Relaxed crystal structures

Cu2CdSiTeS3 (Cm), relaxed in r2SCANh:
{"group": "Cm", "cell": {"a": 8.002, "b": 7.925, "c": 6.563, "beta": 125.78}, "sites": [["Cu", "4b", 0, 0.2238, 0], ["Cd", "2a", 0.4894, 0, 0.4587], ["Si", "2a", 0.9613, 0, 0.4619], ["Te", "2a", 0.344, 0, 0.7508], ["S", "2a", 0.8804, 0, 0.7215], ["S", "4b", 0.3507, 0.2836, 0.2169]]}

PbCu16Cd8Si7Te8S24 (Cm), relaxed in r2SCANh:
{"group": "Cm", "cell": {"a": 16.048, "b": 15.906, "c": 13.245, "beta": 125.66}, "sites": [["Pb", "2a", 0.482, 0, 0.2339], ["Si", "2a", 0.9805, 0, 0.2313], ["Si", "4b", 0.7316, 0.2502, 0.2318], ["Si", "2a", 0.4801, 0, 0.7331], ["Si", "2a", 0.9833, 0, 0.7335], ["Si", "4b", 0.7303, 0.2493, 0.73], ["Cu", "4b", 0.0013, 0.1102, 0.002], ["Cu", "4b", 0.4981, 0.1174, -0.0084], ["Cu", "4b", 0.2495, 0.3634, 0], ["Cu", "4b", 0.7453, 0.3573, -0.006], ["Cu", "4b", 0.0005, 0.1114, 0.4994], ["Cu", "4b", 0.499, 0.1159, 0.508], ["Cu", "4b", 0.2541, 0.359, 0.5043], ["Cu", "4b", 0.7476, 0.3617, 0.4999], ["Cd", "2a", 0.2426, 0, 0.233], ["Cd", "2a", 0.7453, 0, 0.225], ["Cd", "4b", 0.4947, 0.2539, 0.2284], ["Cd", "2a", 0.2462, 0, 0.7335], ["Cd", "2a", 0.7439, 0, 0.7274], ["Cd", "4b", 0.4948, 0.2501, 0.7278], ["Te", "2a", 0.1704, 0, 0.3772], ["Te", "2a", 0.6945, 0, 0.3919], ["Te", "4b", 0.4229, 0.2507, 0.3755], ["Te", "2a", 0.174, 0, 0.8794], ["Te", "2a", 0.6714, 0, 0.8734], ["Te", "4b", 0.4213, 0.2549, 0.8711], ["S", "2a", 0.4358, 0, 0.386], ["S", "2a", 0.9402, 0, 0.36], ["S", "4b", 0.6908, 0.2504, 0.3609], ["S", "2a", 0.442, 0, 0.8642], ["S", "2a", 0.9399, 0, 0.8596], ["S", "4b", 0.6883, 0.2464, 0.8572], ["S", "4b", 0.1766, 0.1416, 0.1097], ["S", "4b", 0.6754, 0.1426, 0.1082], ["S", "4b", 0.425, 0.3934, 0.1079], ["S", "4b", 0.4174, 0.1253, 0.0886], ["S", "4b", 0.1761, 0.1414, 0.6109], ["S", "4b", 0.6744, 0.1422, 0.6072], ["S", "4b", 0.4299, 0.3921, 0.6115], ["S", "4b", 0.923, 0.3914, 0.6129]]}

Cu16Cd8RuSi7Te8S24 (Cm), relaxed in r2SCANh:
{"group": "Cm", "cell": {"a": 15.994, "b": 15.885, "c": 13.123, "beta": 125.78}, "sites": [["Ru", "2a", 0.4716, 0, 0.2221], ["Si", "2a", 0.98, 0, 0.2309], ["Si", "4b", 0.7314, 0.2503, 0.2318], ["Si", "2a", 0.4808, 0, 0.7335], ["Si", "2a", 0.9798, 0, 0.7307], ["Si", "4b", 0.7305, 0.2502, 0.731], ["Cu", "4b", 0.0015, 0.1109, 0.0014], ["Cu", "4b", 0.4985, 0.1157, 0], ["Cu", "4b", 0.2488, 0.3624, 0.0001], ["Cu", "4b", 0.7522, 0.36, -0.0008], ["Cu", "4b", 0, 0.1126, 0.4993], ["Cu", "4b", 0.4981, 0.1111, 0.5027], ["Cu", "4b", 0.2497, 0.3641, 0.4986], ["Cu", "4b", 0.7481, 0.3622, 0.4997], ["Cd", "2a", 0.2494, 0, 0.2347], ["Cd", "2a", 0.7447, 0, 0.2346], ["Cd", "4b", 0.4952, 0.2525, 0.2284], ["Cd", "2a", 0.2461, 0, 0.7336], ["Cd", "2a", 0.7424, 0, 0.7257], ["Cd", "4b", 0.4933, 0.2508, 0.7264], ["Te", "2a", 0.1713, 0, 0.3752], ["Te", "2a", 0.6661, 0, 0.3739], ["Te", "4b", 0.4232, 0.249, 0.376], ["Te", "2a", 0.1713, 0, 0.8776], ["Te", "2a", 0.6722, 0, 0.875], ["Te", "4b", 0.4223, 0.252, 0.8745], ["S", "2a", 0.4438, 0, 0.3698], ["S", "2a", 0.9402, 0, 0.3614], ["S", "4b", 0.6912, 0.2498, 0.3623], ["S", "2a", 0.4421, 0, 0.8652], ["S", "2a", 0.9386, 0, 0.8599], ["S", "4b", 0.6889, 0.2491, 0.8599], ["S", "4b", 0.1768, 0.1413, 0.1097], ["S", "4b", 0.6759, 0.1418, 0.1102], ["S", "4b", 0.4245, 0.3926, 0.1076], ["S", "4b", 0.4234, 0.1151, 0.1033], ["S", "4b", 0.1758, 0.1409, 0.6103], ["S", "4b", 0.6744, 0.1428, 0.6077], ["S", "4b", 0.4241, 0.3926, 0.6067], ["S", "4b", 0.924, 0.3921, 0.6104]]}

Cu15Cd8InSi8Te8S24 (P1), relaxed in r2SCANh:
{"group": "P1", "cell": {"a": 11.209, "b": 11.37, "c": 13.229, "alpha": 114.13, "beta": 114.72, "gamma": 89.55}, "sites": [["In", "1a", 0.4599, 0.5896, 0.529], ["Cu", "1a", 0.3834, 0.1141, 0.5002], ["Cu", "1a", 0.8904, 0.1068, 0.496], ["Cu", "1a", 0.8844, 0.6133, 0.5], ["Cu", "1a", 0.3936, 0.1135, -0.0023], ["Cu", "1a", 0.3881, 0.6163, 0.0025], ["Cu", "1a", 0.8863, 0.1053, -0.0019], ["Cu", "1a", 0.8923, 0.613, 0.0017], ["Cu", "1a", 0.1081, 0.3894, -0.002], ["Cu", "1a", 0.629, 0.4035, 0.0108], ["Cu", "1a", 0.1047, 0.8837, -0.0043], ["Cu", "1a", 0.6113, 0.8881, 0], ["Cu", "1a", 0.1015, 0.3776, 0.4951], ["Cu", "1a", 0.6144, 0.3804, 0.5042], ["Cu", "1a", 0.1213, 0.8832, 0.5026], ["Cu", "1a", 0.6132, 0.9, 0.4954], ["Cd", "1a", 0.2147, 0.2102, 0.1956], ["Cd", "1a", 0.7449, 0.2431, 0.2287], ["Cd", "1a", 0.2475, 0.7405, 0.2333], ["Cd", "1a", 0.7442, 0.7465, 0.2415], ["Cd", "1a", 0.2452, 0.2533, 0.7416], ["Cd", "1a", 0.7466, 0.2419, 0.7283], ["Cd", "1a", 0.2473, 0.7527, 0.7354], ["Cd", "1a", 0.7339, 0.7379, 0.7234], ["Si", "1a", 0.4748, 0.4673, 0.2178], ["Si", "1a", 0.9874, 0.4849, 0.2389], ["Si", "1a", 0.4797, 0.9784, 0.2283], ["Si", "1a", 0.9813, 0.9775, 0.2323], ["Si", "1a", 0.4805, 0.4794, 0.7395], ["Si", "1a", 0.9821, 0.4786, 0.7301], ["Si", "1a", 0.4837, 1.0068, 0.7402], ["Si", "1a", 0.9797, 0.9787, 0.7308], ["Te", "1a", 0.1688, 0.1716, 0.3703], ["Te", "1a", 0.6733, 0.1686, 0.3742], ["Te", "1a", 0.1916, 0.6674, 0.3883], ["Te", "1a", 0.6592, 0.6668, 0.3776], ["Te", "1a", 0.1693, 0.1712, 0.8805], ["Te", "1a", 0.6812, 0.1892, 0.8869], ["Te", "1a", 0.1708, 0.672, 0.8749], ["Te", "1a", 0.6718, 0.6726, 0.8796], ["S", "1a", 0.4255, 0.3856, 0.3156], ["S", "1a", 0.9384, 0.4427, 0.3628], ["S", "1a", 0.435, 0.9435, 0.3578], ["S", "1a", 0.9457, 0.9362, 0.3633], ["S", "1a", 0.4457, 0.4436, 0.872], ["S", "1a", 0.9381, 0.4412, 0.8592], ["S", "1a", 0.4441, 0.9458, 0.8601], ["S", "1a", 0.9332, 0.935, 0.856], ["S", "1a", 0.0259, 0.322, 0.1062], ["S", "1a", 0.5391, 0.3172, 0.1008], ["S", "1a", 0.0375, 0.8177, 0.1123], ["S", "1a", 0.5378, 0.8174, 0.1123], ["S", "1a", 0.0336, 0.3134, 0.6112], ["S", "1a", 0.5309, 0.3184, 0.613], ["S", "1a", 0.0321, 0.817, 0.6086], ["S", "1a", 0.547, 0.8643, 0.6239], ["S", "1a", 0.3172, 0.0202, 0.0957], ["S", "1a", 0.8176, 0.0318, 0.1099], ["S", "1a", 0.3139, 0.5312, 0.104], ["S", "1a", 0.8301, 0.5499, 0.123], ["S", "1a", 0.3119, 0.049, 0.6153], ["S", "1a", 0.8207, 0.0354, 0.6076], ["S", "1a", 0.3057, 0.5261, 0.6216], ["S", "1a", 0.8189, 0.5302, 0.6084]]}

Cu16Cd8GeSi8Te7S24 (Cm), relaxed in r2SCANh:
{"group": "Cm", "cell": {"a": 16.01, "b": 15.718, "c": 13.159, "beta": 125.78}, "sites": [["Ge", "2a", 0.6777, 0, 0.3878], ["Si", "2a", 0.4937, 0, 0.2422], ["Si", "2a", 0.9796, 0, 0.2312], ["Si", "4b", 0.7302, 0.246, 0.2302], ["Si", "2a", 0.4793, 0, 0.7295], ["Si", "2a", 0.9842, 0, 0.7359], ["Si", "4b", 0.7308, 0.2511, 0.7312], ["Cu", "4b", 0.0006, 0.1124, 0.001], ["Cu", "4b", 0.5014, 0.1114, 0.0025], ["Cu", "4b", 0.2499, 0.3625, -0.001], ["Cu", "4b", 0.7544, 0.3617, 0.0074], ["Cu", "4b", 0.0009, 0.11, 0.4991], ["Cu", "4b", 0.4978, 0.1107, 0.4985], ["Cu", "4b", 0.2564, 0.3681, 0.5098], ["Cu", "4b", 0.7448, 0.3567, 0.4932], ["Cd", "2a", 0.2465, 0, 0.2306], ["Cd", "2a", 0.738, 0, 0.2458], ["Cd", "4b", 0.4914, 0.2502, 0.2286], ["Cd", "2a", 0.2461, 0, 0.7323], ["Cd", "2a", 0.7445, 0, 0.726], ["Cd", "4b", 0.4961, 0.2482, 0.7311], ["Te", "2a", 0.1717, 0, 0.3746], ["Te", "4b", 0.4212, 0.2508, 0.3767], ["Te", "2a", 0.1752, 0, 0.8804], ["Te", "2a", 0.6709, 0, 0.8712], ["Te", "4b", 0.422, 0.2495, 0.8751], ["S", "2a", 0.4397, 0, 0.3599], ["S", "2a", 0.937, 0, 0.3571], ["S", "4b", 0.6885, 0.2397, 0.3608], ["S", "2a", 0.4409, 0, 0.8608], ["S", "2a", 0.9406, 0, 0.8617], ["S", "4b", 0.6911, 0.2512, 0.8614], ["S", "4b", 0.1753, 0.1432, 0.1111], ["S", "4b", 0.6763, 0.1392, 0.1071], ["S", "4b", 0.4254, 0.3915, 0.1078], ["S", "4b", 0.929, 0.3924, 0.1125], ["S", "4b", 0.1756, 0.1406, 0.6078], ["S", "4b", 0.673, 0.1422, 0.607], ["S", "4b", 0.4289, 0.3927, 0.6106], ["S", "4b", 0.9226, 0.3912, 0.6061]]}

PbCu16Cd8Si8Te7S24 (Cm), relaxed in r2SCANh:
{"group": "Cm", "cell": {"a": 16.063, "b": 15.833, "c": 13.126, "beta": 125.8}, "sites": [["Pb", "2a", 0.6928, 0, 0.4152], ["Si", "2a", 0.4892, 0, 0.2403], ["Si", "2a", 0.9816, 0, 0.2318], ["Si", "4b", 0.7301, 0.2467, 0.2286], ["Si", "2a", 0.4813, 0, 0.7302], ["Si", "2a", 0.9837, 0, 0.7361], ["Si", "4b", 0.7309, 0.2542, 0.7329], ["Cu", "4b", -0.0012, 0.1122, -0.001], ["Cu", "4b", 0.502, 0.1115, 0.0039], ["Cu", "4b", 0.2496, 0.365, -0.0015], ["Cu", "4b", 0.7525, 0.3621, 0.0051], ["Cu", "4b", 0.0022, 0.1109, 0.4987], ["Cu", "4b", 0.4966, 0.1113, 0.496], ["Cu", "4b", 0.2704, 0.3432, 0.5288], ["Cu", "4b", 0.7468, 0.358, 0.4953], ["Cd", "2a", 0.2428, 0, 0.2263], ["Cd", "2a", 0.7439, 0, 0.2467], ["Cd", "4b", 0.4897, 0.2493, 0.2256], ["Cd", "2a", 0.2499, 0, 0.7363], ["Cd", "2a", 0.7407, 0, 0.711], ["Cd", "4b", 0.4981, 0.2463, 0.7344], ["Te", "2a", 0.1728, 0, 0.3748], ["Te", "4b", 0.4208, 0.251, 0.3757], ["Te", "2a", 0.174, 0, 0.8797], ["Te", "2a", 0.6725, 0, 0.8655], ["Te", "4b", 0.4217, 0.2488, 0.8762], ["S", "2a", 0.4352, 0, 0.3587], ["S", "2a", 0.9412, 0, 0.3598], ["S", "4b", 0.6871, 0.2437, 0.358], ["S", "2a", 0.444, 0, 0.863], ["S", "2a", 0.938, 0, 0.8597], ["S", "4b", 0.692, 0.2509, 0.8637], ["S", "4b", 0.1737, 0.1438, 0.1086], ["S", "4b", 0.6763, 0.1391, 0.1072], ["S", "4b", 0.4257, 0.392, 0.1083], ["S", "4b", 0.9257, 0.3927, 0.1099], ["S", "4b", 0.1769, 0.1382, 0.6096], ["S", "4b", 0.673, 0.1478, 0.6064], ["S", "4b", 0.4318, 0.391, 0.6129], ["S", "4b", 0.9239, 0.3916, 0.607]]}

Cu16Cd7PtSi8Te8S24 (Cm), relaxed in r2SCANh:
{"group": "Cm", "cell": {"a": 15.969, "b": 15.814, "c": 12.996, "beta": 125.28}, "sites": [["Pt", "2a", 0.6892, 0, 0.149], ["Si", "2a", 0.4817, 0, 0.2248], ["Si", "2a", 0.98, 0, 0.2373], ["Si", "4b", 0.732, 0.2499, 0.2371], ["Si", "2a", 0.4766, 0, 0.7314], ["Si", "2a", 0.9789, 0, 0.7321], ["Si", "4b", 0.7309, 0.2467, 0.7287], ["Cu", "4b", 0.0026, 0.1138, 0.0042], ["Cu", "4b", 0.4964, 0.1095, -0.0035], ["Cu", "4b", 0.254, 0.3596, 0.0086], ["Cu", "4b", 0.7473, 0.361, -0.003], ["Cu", "4b", -0.0017, 0.1082, 0.4977], ["Cu", "4b", 0.5017, 0.1121, 0.5001], ["Cu", "4b", 0.2457, 0.3712, 0.4912], ["Cu", "4b", 0.7512, 0.3636, 0.5014], ["Cd", "2a", 0.2518, 0, 0.2328], ["Cd", "4b", 0.4947, 0.2504, 0.2302], ["Cd", "2a", 0.2336, 0, 0.717], ["Cd", "2a", 0.7493, 0, 0.7454], ["Cd", "4b", 0.4945, 0.251, 0.7271], ["Te", "2a", 0.1722, 0, 0.3738], ["Te", "2a", 0.6747, 0, 0.3392], ["Te", "4b", 0.4221, 0.2507, 0.3786], ["Te", "2a", 0.1696, 0, 0.8742], ["Te", "2a", 0.6682, 0, 0.8895], ["Te", "4b", 0.421, 0.2503, 0.8741], ["S", "2a", 0.4485, 0, 0.3626], ["S", "2a", 0.9326, 0, 0.3571], ["S", "4b", 0.69, 0.2495, 0.3659], ["S", "2a", 0.4283, 0, 0.8533], ["S", "2a", 0.9425, 0, 0.8675], ["S", "4b", 0.6893, 0.2473, 0.8594], ["S", "4b", 0.1763, 0.1431, 0.111], ["S", "4b", 0.6706, 0.1441, 0.107], ["S", "4b", 0.4261, 0.392, 0.1109], ["S", "4b", 0.9218, 0.3903, 0.1056], ["S", "4b", 0.172, 0.1457, 0.6049], ["S", "4b", 0.6766, 0.1351, 0.6085], ["S", "4b", 0.4233, 0.3927, 0.6082], ["S", "4b", 0.926, 0.3922, 0.6085]]}

Cu16Cd7ZnSi8Te8S24 (Cm), no spin, relaxed in r2SCANh:
{"group": "Cm", "cell": {"a": 15.93, "b": 15.795, "c": 13.126, "beta": 125.65}, "sites": [["Zn", "2a", 0.7459, 0, 0.2338], ["Si", "2a", 0.4823, 0, 0.2309], ["Si", "2a", 0.9755, 0, 0.2287], ["Si", "4b", 0.732, 0.2459, 0.2339], ["Si", "2a", 0.4794, 0, 0.7299], ["Si", "2a", 0.9816, 0, 0.7339], ["Si", "4b", 0.7308, 0.2504, 0.732], ["Cu", "4b", 0.0007, 0.113, 0.0018], ["Cu", "4b", 0.5034, 0.1108, 0.0029], ["Cu", "4b", 0.2477, 0.3627, 0.0009], ["Cu", "4b", 0.7507, 0.3608, 0.0024], ["Cu", "4b", -0.0023, 0.1094, 0.499], ["Cu", "4b", 0.5, 0.1117, 0.5001], ["Cu", "4b", 0.2497, 0.3638, 0.5007], ["Cu", "4b", 0.7483, 0.3623, 0.4996], ["Cd", "2a", 0.2436, 0, 0.2293], ["Cd", "4b", 0.4945, 0.2503, 0.2299], ["Cd", "2a", 0.2446, 0, 0.7318], ["Cd", "2a", 0.7456, 0, 0.7305], ["Cd", "4b", 0.494, 0.2494, 0.7291], ["Te", "2a", 0.1678, 0, 0.3737], ["Te", "2a", 0.6752, 0, 0.3703], ["Te", "4b", 0.4233, 0.2509, 0.3776], ["Te", "2a", 0.1732, 0, 0.8795], ["Te", "2a", 0.6707, 0, 0.8738], ["Te", "4b", 0.4228, 0.2488, 0.8769], ["S", "2a", 0.4411, 0, 0.3603], ["S", "2a", 0.9286, 0, 0.3533], ["S", "4b", 0.6905, 0.249, 0.3625], ["S", "2a", 0.4398, 0, 0.8604], ["S", "2a", 0.9413, 0, 0.8639], ["S", "4b", 0.6899, 0.2495, 0.8616], ["S", "4b", 0.176, 0.1457, 0.1108], ["S", "4b", 0.6803, 0.1329, 0.1178], ["S", "4b", 0.4235, 0.3914, 0.1076], ["S", "4b", 0.926, 0.3915, 0.1091], ["S", "4b", 0.1743, 0.141, 0.6093], ["S", "4b", 0.6758, 0.1418, 0.6096], ["S", "4b", 0.426, 0.392, 0.6111], ["S", "4b", 0.9238, 0.3919, 0.6071]]}

Cu16Cd7PdSi8Te8S24 (Cm), relaxed in r2SCANh:
{"group": "Cm", "cell": {"a": 15.998, "b": 15.875, "c": 13.019, "beta": 125.71}, "sites": [["Pd", "2a", 0.7065, 0, 0.1719], ["Si", "2a", 0.4815, 0, 0.2257], ["Si", "2a", 0.9793, 0, 0.235], ["Si", "4b", 0.732, 0.2511, 0.2363], ["Si", "2a", 0.4796, 0, 0.7307], ["Si", "2a", 0.9803, 0, 0.7316], ["Si", "4b", 0.7309, 0.248, 0.7295], ["Cu", "4b", 0.0016, 0.1126, 0.0032], ["Cu", "4b", 0.5004, 0.1123, -0.0008], ["Cu", "4b", 0.2502, 0.3636, 0.0097], ["Cu", "4b", 0.7483, 0.3602, -0.003], ["Cu", "4b", -0.0018, 0.1074, 0.4965], ["Cu", "4b", 0.5005, 0.1124, 0.4997], ["Cu", "4b", 0.2468, 0.3695, 0.4938], ["Cu", "4b", 0.7505, 0.3637, 0.5025], ["Cd", "2a", 0.2501, 0, 0.2332], ["Cd", "4b", 0.4947, 0.2507, 0.2302], ["Cd", "2a", 0.2419, 0, 0.7263], ["Cd", "2a", 0.7474, 0, 0.7347], ["Cd", "4b", 0.4951, 0.2509, 0.7275], ["Te", "2a", 0.1715, 0, 0.3742], ["Te", "2a", 0.6747, 0, 0.3477], ["Te", "4b", 0.4225, 0.2509, 0.3783], ["Te", "2a", 0.1714, 0, 0.8762], ["Te", "2a", 0.6709, 0, 0.8784], ["Te", "4b", 0.4219, 0.2506, 0.8743], ["S", "2a", 0.4473, 0, 0.362], ["S", "2a", 0.93, 0, 0.3527], ["S", "4b", 0.6907, 0.2502, 0.3652], ["S", "2a", 0.4373, 0, 0.8588], ["S", "2a", 0.9419, 0, 0.8641], ["S", "4b", 0.6906, 0.2461, 0.861], ["S", "4b", 0.1764, 0.1423, 0.1103], ["S", "4b", 0.6743, 0.1416, 0.1144], ["S", "4b", 0.4255, 0.3917, 0.1101], ["S", "4b", 0.9235, 0.3903, 0.1063], ["S", "4b", 0.1736, 0.1429, 0.6084], ["S", "4b", 0.6758, 0.1386, 0.6064], ["S", "4b", 0.4249, 0.3923, 0.6085], ["S", "4b", 0.9258, 0.3916, 0.6085]]}

Cu16Cd7PdSi8Te8S24 (Cm), relaxed in HSE06:
{"group": "Cm", "cell": {"a": 16.078, "b": 15.904, "c": 13.106, "beta": 125.58}, "sites": [["Pd", "2a", 0.7031, 0, 0.1674], ["Si", "2a", 0.4812, 0, 0.2244], ["Si", "2a", 0.9803, 0, 0.2355], ["Si", "4b", 0.732, 0.2508, 0.237], ["Si", "2a", 0.4796, 0, 0.7312], ["Si", "2a", 0.9802, 0, 0.7316], ["Si", "4b", 0.731, 0.2478, 0.7293], ["Cu", "4b", 0.0019, 0.1128, 0.0033], ["Cu", "4b", 0.4986, 0.1123, -0.002], ["Cu", "4b", 0.2512, 0.3633, 0.0099], ["Cu", "4b", 0.7476, 0.36, -0.0034], ["Cu", "4b", -0.0018, 0.1073, 0.4961], ["Cu", "4b", 0.501, 0.1123, 0.4997], ["Cu", "4b", 0.2474, 0.3696, 0.4934], ["Cu", "4b", 0.7509, 0.3638, 0.5025], ["Cd", "2a", 0.251, 0, 0.2346], ["Cd", "4b", 0.4945, 0.2509, 0.232], ["Cd", "2a", 0.2414, 0, 0.7278], ["Cd", "2a", 0.7478, 0, 0.7379], ["Cd", "4b", 0.4952, 0.251, 0.729], ["Te", "2a", 0.1715, 0, 0.3737], ["Te", "2a", 0.6733, 0, 0.3432], ["Te", "4b", 0.4214, 0.2509, 0.3783], ["Te", "2a", 0.1701, 0, 0.8759], ["Te", "2a", 0.6699, 0, 0.8801], ["Te", "4b", 0.4207, 0.2509, 0.8734], ["S", "2a", 0.4472, 0, 0.3599], ["S", "2a", 0.9304, 0, 0.3515], ["S", "4b", 0.6895, 0.2501, 0.3637], ["S", "2a", 0.4357, 0, 0.8568], ["S", "2a", 0.9411, 0, 0.8625], ["S", "4b", 0.6895, 0.246, 0.8585], ["S", "4b", 0.1774, 0.1427, 0.1122], ["S", "4b", 0.6741, 0.142, 0.1148], ["S", "4b", 0.4267, 0.3918, 0.1117], ["S", "4b", 0.9236, 0.3901, 0.1071], ["S", "4b", 0.1745, 0.1432, 0.6095], ["S", "4b", 0.6769, 0.1381, 0.608], ["S", "4b", 0.4256, 0.3924, 0.6097], ["S", "4b", 0.9271, 0.3918, 0.6101]]}

Cu2CdSiTeS3 (Cm), relaxed in HSE06:
{"group": "Cm", "cell": {"a": 8.041, "b": 7.941, "c": 6.616, "beta": 125.7}, "sites": [["Cu", "4b", 0, 0.2239, 0], ["Cd", "2a", 0.4899, 0, 0.4619], ["Si", "2a", 0.962, 0, 0.4624], ["Te", "2a", 0.3427, 0, 0.7501], ["S", "2a", 0.8791, 0, 0.7178], ["S", "4b", 0.3528, 0.2837, 0.2201]]}
